Relaxed structures from a DFT study of the etch step (*Si)2(*SiH)Si(OH) + H2O(g) + NH3(g) → (*Si)(*SiH)Si(OH)2 + *SiH + NH3(g) (H2O breaking the Si-Si back bond, with NH3 as the proton's relay) on Si(100)-(2×1), with one H on each dimer atom

They can include metastable forms, forms that only their symmetry keeps from distorting, and reference structures, such as a clean host or a free molecule. Many lattices were held, and may come from another functional. Learned potentials proposed many of the starting structures, and made any amorphous part.

A slab (29 H, 1 N, 2 O and 56 Si atoms), relaxed in r2SCAN+rVV10 with the first 32 atoms held:
88
Lattice="10.8715 0 0 0 10.8715 0 0 0 27.5" pbc="T T F"
H 0.806 0.806 6.005
H 6.239 0.804 6
H 1.912 1.912 6.005
H 7.35 1.914 6
H 3.524 3.524 6.005
H 8.957 3.522 6
H 4.63 4.63 6.005
H 10.068 4.632 6
H 0.804 6.239 6
H 6.242 6.242 6.005
H 7.348 7.348 6.005
H 1.914 7.35 6
H 3.522 8.957 6
H 8.959 8.959 6.005
H 4.632 10.068 6
H 10.066 10.066 6.005
Si 0 0 6.928
Si 5.436 0 6.928
Si 2.718 2.718 6.928
Si 8.154 2.718 6.928
Si 0 5.436 6.928
Si 5.436 5.436 6.928
Si 2.718 8.154 6.928
Si 8.154 8.154 6.928
Si 4.077 1.359 8.287
Si 9.513 1.359 8.287
Si 1.359 4.077 8.287
Si 6.795 4.077 8.287
Si 4.077 6.795 8.287
Si 9.513 6.795 8.287
Si 1.359 9.513 8.287
Si 6.795 9.513 8.287
Si 8.13 0.025 9.639
Si 5.461 2.699 9.636
Si 10.844 2.743 9.645
Si 8.17 5.413 9.649
Si 2.696 5.459 9.641
Si 0.031 8.125 9.635
Si 5.414 8.173 9.646
Si 2.74 10.848 9.641
Si 1.366 1.365 10.913
Si 4.078 4.074 10.909
Si 6.777 6.782 10.935
Si 9.52 9.51 10.897
Si 6.798 1.37 11.074
Si 9.509 4.081 11.088
Si 1.352 6.785 11.08
Si 4.077 9.511 11.08
Si 10.863 0.01 12.214
Si 2.721 2.728 12.224
Si 8.174 8.144 12.209
Si 5.404 5.425 12.263
Si 5.44 0.011 12.464
Si 8.143 2.726 12.492
Si 0.032 5.398 12.49
Si 2.722 8.14 12.474
Si 9.607 1.303 13.717
Si 4.008 1.44 13.709
Si 1.547 4.055 13.741
Si 9.451 6.848 13.702
Si 6.911 9.468 13.672
Si 1.279 9.587 13.691
Si 6.675 4.131 13.753
Si 4.107 6.697 13.767
Si 5.968 7.689 14.85
Si 2.196 0.523 14.896
Si 0.531 2.265 14.895
Si 7.638 5.948 14.911
Si 10.358 8.658 14.905
Si 8.679 10.382 14.923
Si 4.877 3.209 14.991
Si 3.235 5.027 15.277
H 3.229 8.597 16.116
H 2.575 0.128 16.299
H 0.155 2.577 16.307
H 5.361 2.733 16.328
O 1.859 5.272 16.275
H 7.981 5.623 16.333
H 5.66 8.109 16.261
H 10.752 8.289 16.31
H 8.289 10.725 16.325
H 1.973 7.608 16.568
H 5.122 5.645 16.663
O 4.161 5.681 16.744
N 2.906 7.942 16.83
H 3.57 7.046 16.863
H 2.075 5.185 17.211
H 2.858 8.432 17.719

A slab (29 H, 1 N, 2 O and 56 Si atoms), relaxed in r2SCAN+rVV10 with the first 32 atoms held:
88
Lattice="10.8715 0 0 0 10.8715 0 0 0 27.5" pbc="T T F"
H 0.806 0.806 6.005
H 6.239 0.804 6
H 1.912 1.912 6.005
H 7.35 1.914 6
H 3.524 3.524 6.005
H 8.957 3.522 6
H 4.63 4.63 6.005
H 10.068 4.632 6
H 0.804 6.239 6
H 6.242 6.242 6.005
H 7.348 7.348 6.005
H 1.914 7.35 6
H 3.522 8.957 6
H 8.959 8.959 6.005
H 4.632 10.068 6
H 10.066 10.066 6.005
Si 0 0 6.928
Si 5.436 0 6.928
Si 2.718 2.718 6.928
Si 8.154 2.718 6.928
Si 0 5.436 6.928
Si 5.436 5.436 6.928
Si 2.718 8.154 6.928
Si 8.154 8.154 6.928
Si 4.077 1.359 8.287
Si 9.513 1.359 8.287
Si 1.359 4.077 8.287
Si 6.795 4.077 8.287
Si 4.077 6.795 8.287
Si 9.513 6.795 8.287
Si 1.359 9.513 8.287
Si 6.795 9.513 8.287
Si 2.727 0.007 9.635
Si 8.125 0.025 9.637
Si 5.445 2.699 9.644
Si 2.694 5.453 9.643
Si 0.028 8.115 9.639
Si 5.417 8.172 9.632
Si 10.855 2.743 9.652
Si 8.193 5.406 9.651
Si 4.052 4.063 10.932
Si 6.794 6.782 10.908
Si 9.51 9.501 10.889
Si 1.37 1.388 10.951
Si 4.081 9.543 11.026
Si 6.786 1.366 11.072
Si 9.547 4.085 11.111
Si 1.363 6.779 11.09
Si 5.421 5.423 12.219
Si 8.164 8.136 12.21
Si 10.851 10.868 12.198
Si 2.723 2.736 12.32
Si 2.715 8.214 12.404
Si 8.137 2.732 12.464
Si 5.43 10.858 12.459
Si 0.061 5.412 12.559
Si 4.19 6.839 13.61
Si 9.537 1.255 13.67
Si 4.015 1.387 13.746
Si 6.693 4.151 13.717
Si 9.436 6.854 13.713
Si 6.873 9.423 13.685
Si 1.267 9.588 13.681
Si 1.464 3.963 13.902
H 3.282 5.971 14.408
Si 2.17 0.483 14.932
Si 0.417 2.126 14.923
Si 7.641 5.935 14.928
Si 5.962 7.654 14.917
Si 10.341 8.666 14.9
Si 8.636 10.358 14.904
Si 5.07 3.061 15.018
Si 3.059 4.139 15.757
H 3.078 8.621 16.023
H 5.704 2.489 16.245
H 2.513 0.046 16.314
H 10.83 2.428 16.31
H 8.006 5.569 16.329
H 5.583 8.049 16.305
H 10.695 8.308 16.31
H 8.265 10.736 16.3
H 2.965 6.37 16.626
O 2.641 2.86 16.742
O 3.049 5.379 16.789
N 2.781 8.017 16.783
H 1.813 8.259 16.976
H 2.141 3.117 17.525
H 3.328 8.29 17.594

A slab (29 H, 1 N, 2 O and 56 Si atoms), relaxed in r2SCAN+rVV10 with the first 32 atoms held:
88
Lattice="10.8715 0 0 0 10.8715 0 0 0 27.5" pbc="T T F"
H 0.806 0.806 6.005
H 6.239 0.804 6
H 1.912 1.912 6.005
H 7.35 1.914 6
H 3.524 3.524 6.005
H 8.957 3.522 6
H 4.63 4.63 6.005
H 10.068 4.632 6
H 0.804 6.239 6
H 6.242 6.242 6.005
H 7.348 7.348 6.005
H 1.914 7.35 6
H 3.522 8.957 6
H 8.959 8.959 6.005
H 4.632 10.068 6
H 10.066 10.066 6.005
Si 0 0 6.928
Si 5.436 0 6.928
Si 2.718 2.718 6.928
Si 8.154 2.718 6.928
Si 0 5.436 6.928
Si 5.436 5.436 6.928
Si 2.718 8.154 6.928
Si 8.154 8.154 6.928
Si 4.077 1.359 8.287
Si 9.513 1.359 8.287
Si 1.359 4.077 8.287
Si 6.795 4.077 8.287
Si 4.077 6.795 8.287
Si 9.513 6.795 8.287
Si 1.359 9.513 8.287
Si 6.795 9.513 8.287
Si 8.132 0.022 9.642
Si 5.459 2.694 9.64
Si 10.848 2.743 9.642
Si 8.175 5.414 9.641
Si 2.694 5.459 9.642
Si 0.024 8.129 9.642
Si 5.413 8.175 9.642
Si 2.74 10.849 9.64
Si 1.362 1.363 10.914
Si 4.076 4.076 10.912
Si 6.794 6.794 10.918
Si 9.511 9.508 10.914
Si 6.796 1.359 11.079
Si 9.515 4.085 11.079
Si 1.355 6.792 11.083
Si 4.073 9.511 11.077
Si 0 0.001 12.221
Si 2.72 2.722 12.231
Si 5.434 5.43 12.23
Si 8.163 8.142 12.235
Si 8.157 2.725 12.472
Si -0.001 5.436 12.491
Si 2.717 8.15 12.479
Si 5.436 10.867 12.472
Si 9.588 1.288 13.706
Si 4.012 1.434 13.712
Si 1.443 4.01 13.726
Si 6.72 4.149 13.719
Si 4.146 6.71 13.721
Si 9.442 6.866 13.745
Si 6.87 9.435 13.707
Si 1.276 9.587 13.715
Si 2.213 0.51 14.918
Si 0.511 2.208 14.921
Si 4.939 3.215 14.935
Si 7.642 5.94 14.942
Si 5.943 7.645 14.923
Si 10.346 8.679 14.938
Si 8.651 10.379 14.92
Si 3.234 4.921 14.971
H 2.586 0.135 16.319
H 0.135 2.549 16.328
H 5.318 2.833 16.328
H 7.984 5.564 16.345
H 5.571 8.031 16.319
H 8.274 10.759 16.315
H 10.693 8.363 16.352
O 2.811 5.299 16.518
O 0.045 5.585 16.496
H 2.84 8.541 16.499
H 0.976 5.31 16.606
H 10.396 4.83 16.785
H 2.835 6.285 16.777
N 2.627 7.852 17.215
H 1.637 7.945 17.424
H 3.148 8.118 18.045

A slab (29 H, 1 N, 2 O and 56 Si atoms), relaxed in r2SCAN+rVV10 with the first 32 atoms held:
88
Lattice="10.8715 0 0 0 10.8715 0 0 0 27.5" pbc="T T F"
H 0.806 0.806 6.005
H 6.239 0.804 6
H 1.912 1.912 6.005
H 7.35 1.914 6
H 3.524 3.524 6.005
H 8.957 3.522 6
H 4.63 4.63 6.005
H 10.068 4.632 6
H 0.804 6.239 6
H 6.242 6.242 6.005
H 7.348 7.348 6.005
H 1.914 7.35 6
H 3.522 8.957 6
H 8.959 8.959 6.005
H 4.632 10.068 6
H 10.066 10.066 6.005
Si 0 0 6.928
Si 5.436 0 6.928
Si 2.718 2.718 6.928
Si 8.154 2.718 6.928
Si 0 5.436 6.928
Si 5.436 5.436 6.928
Si 2.718 8.154 6.928
Si 8.154 8.154 6.928
Si 4.077 1.359 8.287
Si 9.513 1.359 8.287
Si 1.359 4.077 8.287
Si 6.795 4.077 8.287
Si 4.077 6.795 8.287
Si 9.513 6.795 8.287
Si 1.359 9.513 8.287
Si 6.795 9.513 8.287
Si 8.13 0.023 9.641
Si 5.458 2.695 9.641
Si 10.849 2.742 9.642
Si 8.176 5.413 9.641
Si 2.695 5.459 9.642
Si 0.025 8.128 9.64
Si 5.413 8.176 9.642
Si 2.74 10.851 9.641
Si 1.363 1.365 10.916
Si 4.076 4.076 10.915
Si 6.793 6.793 10.916
Si 9.513 9.509 10.91
Si 6.795 1.36 11.08
Si 9.514 4.08 11.079
Si 1.357 6.792 11.082
Si 4.076 9.513 11.077
Si 2.718 2.726 12.238
Si 5.436 5.43 12.231
Si 8.156 8.151 12.228
Si 0.003 10.868 12.219
Si 8.157 2.72 12.475
Si 0.002 5.431 12.487
Si 2.721 8.151 12.476
Si 5.436 10.87 12.477
Si 9.592 1.28 13.704
Si 4.007 1.435 13.717
Si 1.441 4.013 13.739
Si 6.723 4.148 13.721
Si 4.152 6.719 13.718
Si 9.436 6.865 13.723
Si 6.869 9.433 13.715
Si 1.287 9.588 13.712
Si 2.209 0.51 14.925
Si 0.503 2.208 14.924
Si 4.933 3.223 14.933
Si 7.639 5.945 14.937
Si 5.939 7.648 14.935
Si 10.359 8.672 14.922
Si 8.657 10.372 14.924
Si 3.237 4.947 14.968
H 2.579 0.139 16.327
H 0.101 2.533 16.322
H 5.307 2.844 16.33
H 8.006 5.576 16.338
H 5.567 8.03 16.329
H 10.733 8.319 16.328
H 8.29 10.747 16.322
O 2.859 5.433 16.497
H 0.975 5.705 16.657
O 0.069 5.383 16.813
H 10.384 6.168 16.803
H 2.684 4.685 17.162
H 2.103 2.576 17.936
N 2.055 3.55 18.212
H 1.077 3.832 18.178
H 2.373 3.615 19.173

A slab (29 H, 1 N, 2 O and 56 Si atoms), relaxed in r2SCAN+rVV10 with the first 32 atoms held:
88
Lattice="10.8715 0 0 0 10.8715 0 0 0 27.5" pbc="T T F"
H 0.806 0.806 6.005
H 6.239 0.804 6
H 1.912 1.912 6.005
H 7.35 1.914 6
H 3.524 3.524 6.005
H 8.957 3.522 6
H 4.63 4.63 6.005
H 10.068 4.632 6
H 0.804 6.239 6
H 6.242 6.242 6.005
H 7.348 7.348 6.005
H 1.914 7.35 6
H 3.522 8.957 6
H 8.959 8.959 6.005
H 4.632 10.068 6
H 10.066 10.066 6.005
Si 0 0 6.928
Si 5.436 0 6.928
Si 2.718 2.718 6.928
Si 8.154 2.718 6.928
Si 0 5.436 6.928
Si 5.436 5.436 6.928
Si 2.718 8.154 6.928
Si 8.154 8.154 6.928
Si 4.077 1.359 8.287
Si 9.513 1.359 8.287
Si 1.359 4.077 8.287
Si 6.795 4.077 8.287
Si 4.077 6.795 8.287
Si 9.513 6.795 8.287
Si 1.359 9.513 8.287
Si 6.795 9.513 8.287
Si 8.131 0.023 9.642
Si 5.46 2.695 9.641
Si 10.849 2.741 9.642
Si 8.174 5.413 9.642
Si 2.694 5.459 9.642
Si 0.025 8.129 9.64
Si 5.412 8.176 9.642
Si 2.741 10.849 9.641
Si 1.361 1.36 10.916
Si 4.077 4.077 10.913
Si 6.79 6.791 10.916
Si 9.516 9.512 10.912
Si 6.796 1.359 11.08
Si 9.511 4.076 11.078
Si 1.359 6.795 11.082
Si 4.075 9.511 11.078
Si 2.722 2.719 12.229
Si 5.431 5.431 12.236
Si 8.157 8.15 12.222
Si 0.003 10.87 12.229
Si 8.157 2.716 12.48
Si -0.001 5.432 12.477
Si 2.723 8.15 12.482
Si 5.436 10.868 12.475
Si 9.592 1.28 13.719
Si 4.01 1.435 13.716
Si 1.434 4.001 13.717
Si 6.717 4.144 13.721
Si 4.137 6.704 13.732
Si 9.436 6.867 13.717
Si 6.876 9.435 13.707
Si 1.286 9.586 13.721
Si 2.21 0.517 14.926
Si 0.504 2.215 14.937
Si 4.93 3.222 14.937
Si 7.642 5.94 14.932
Si 5.943 7.646 14.917
Si 10.361 8.66 14.933
Si 8.659 10.363 14.932
Si 3.199 4.916 14.977
H 2.588 0.155 16.327
H 0.129 2.583 16.333
H 5.312 2.838 16.33
H 8.009 5.575 16.334
H 5.591 8.046 16.314
H 10.729 8.282 16.331
H 8.28 10.735 16.328
O 2.696 5.276 16.494
H 3.107 8.916 17.07
H 3.413 5.459 17.16
H 2.192 7.577 17.251
N 2.834 8.2 17.736
H 5.401 6.211 17.995
H 4.051 6.985 18.181
O 4.486 6.091 18.267
H 2.305 8.668 18.464

A slab (26 H, 2 O and 56 Si atoms), relaxed in r2SCAN+rVV10 with the first 32 atoms held:
84
Lattice="10.8715 0 0 0 10.8715 0 0 0 27.5" pbc="T T F"
H 0.806 0.806 6.005
H 6.239 0.804 6
H 1.912 1.912 6.005
H 7.35 1.914 6
H 3.524 3.524 6.005
H 8.957 3.522 6
H 4.63 4.63 6.005
H 10.068 4.632 6
H 0.804 6.239 6
H 6.242 6.242 6.005
H 7.348 7.348 6.005
H 1.914 7.35 6
H 3.522 8.957 6
H 8.959 8.959 6.005
H 4.632 10.068 6
H 10.066 10.066 6.005
Si 0 0 6.928
Si 5.436 0 6.928
Si 2.718 2.718 6.928
Si 8.154 2.718 6.928
Si 0 5.436 6.928
Si 5.436 5.436 6.928
Si 2.718 8.154 6.928
Si 8.154 8.154 6.928
Si 4.077 1.359 8.287
Si 9.513 1.359 8.287
Si 1.359 4.077 8.287
Si 6.795 4.077 8.287
Si 4.077 6.795 8.287
Si 9.513 6.795 8.287
Si 1.359 9.513 8.287
Si 6.795 9.513 8.287
Si 2.727 0.01 9.633
Si 8.126 0.024 9.639
Si 5.449 2.694 9.643
Si 8.197 5.403 9.649
Si 2.692 5.453 9.643
Si 0.024 8.116 9.64
Si 5.418 8.172 9.632
Si 10.855 2.743 9.653
Si 4.051 4.057 10.926
Si 6.802 6.783 10.903
Si 9.508 9.5 10.896
Si 1.367 1.385 10.952
Si 4.084 9.55 11.02
Si 6.79 1.364 11.077
Si 9.544 4.08 11.115
Si 1.356 6.778 11.088
Si 5.434 5.413 12.2
Si 8.161 8.135 12.221
Si 10.853 10.864 12.204
Si 2.724 2.73 12.318
Si 2.706 8.227 12.384
Si 8.141 2.725 12.476
Si 5.434 10.858 12.464
Si 0.052 5.413 12.563
Si 4.194 6.848 13.554
Si 9.543 1.244 13.684
Si 4.009 1.378 13.749
Si 6.69 4.151 13.72
Si 9.432 6.856 13.729
Si 6.87 9.421 13.699
Si 1.267 9.583 13.687
Si 1.455 3.953 13.896
H 3.262 5.951 14.295
Si 2.183 0.459 14.948
Si 0.43 2.111 14.938
Si 7.624 5.938 14.936
Si 5.932 7.65 14.918
Si 10.36 8.653 14.923
Si 8.644 10.342 14.922
Si 5.062 3.055 15.015
Si 3.061 4.166 15.722
H 2.538 0.021 16.327
H 10.844 2.428 16.322
H 5.681 2.505 16.259
H 7.976 5.569 16.338
H 3.3 6.355 16.26
H 5.489 8.027 16.294
H 10.754 8.294 16.318
H 8.268 10.731 16.313
O 3.088 5.513 16.671
O 2.621 3.013 16.826
H 2.071 3.311 17.558
